Y3Au2Al3 (P-62m)

The starting structure is a guess, made by putting other elements into a known structure and scaling its cell.

How was it computed?
VASP relaxed the cell in r2SCAN, with PBE PAW potentials (Al, Y_sv, Au), a 450 eV cutoff, Gaussian smearing of 0.1 eV. That geometry also served for PBEsol+SOC (GPAW). A copy was also relaxed with PBEsol (VASP) and revTPSS (VASP).

Computing times, on virtual CPUs of a shared Intel Xeon server
Method | k-points | One run
r2SCAN (VASP) | 6×6×10 | not given
r2SCAN (GPAW) | 6×6×10 | 3.5 min on 6 CPUs
PBEsol (VASP) | 6×6×10 | not given
PBEsol+SOC (GPAW) | 6×6×10 | 2.5 min on 4 CPUs
revTPSS (VASP) | 6×6×10 | not given
r2SCAN-L (VASP) | 6×6×10 | not given
HSE06 (VASP) | 6×6×10 | not given
MN12-SX (VASP) | 6×6×10 | not given
One run is the wall time to compute the 8-atom cell from scratch, at fixed geometry with those k-points, plus any analysis of its bands, orbitals and charges, which differs between methods. HSE06 (VASP) takes its exact exchange from every second k-point along each axis. MN12-SX (VASP) takes its exact exchange from every second k-point along each axis.

The density of states is a broadened average over interpolated bands, and can be 20% or more from the value at the Fermi level itself.

Where are the atoms?
{"space_group": "P-62m (No. 189)", "abc_angstrom": [7.344, 7.344, 3.84], "angles": [90, 90, 120], "sites": [["Al", "3g", 0, 0.7704, 0.5], ["Y", "3f", 0, 0.3992, 0], ["Au", "2d", 0.3333, 0.6667, 0.5]]}

What does the calculation predict?
Property | r2SCAN | PBEsol | PBEsol+SOC | revTPSS
Formation energy (eV/atom) | −0.678 | −0.634 | n/a | −0.594
Density of states within 0.4 eV of E_F (states/eV per atom) | 0.57 | 0.62 | 0.62 | 0.62

The machine-learned potential PET-MAD-S 1.6 has no result, as it relaxes the crystal to another structure.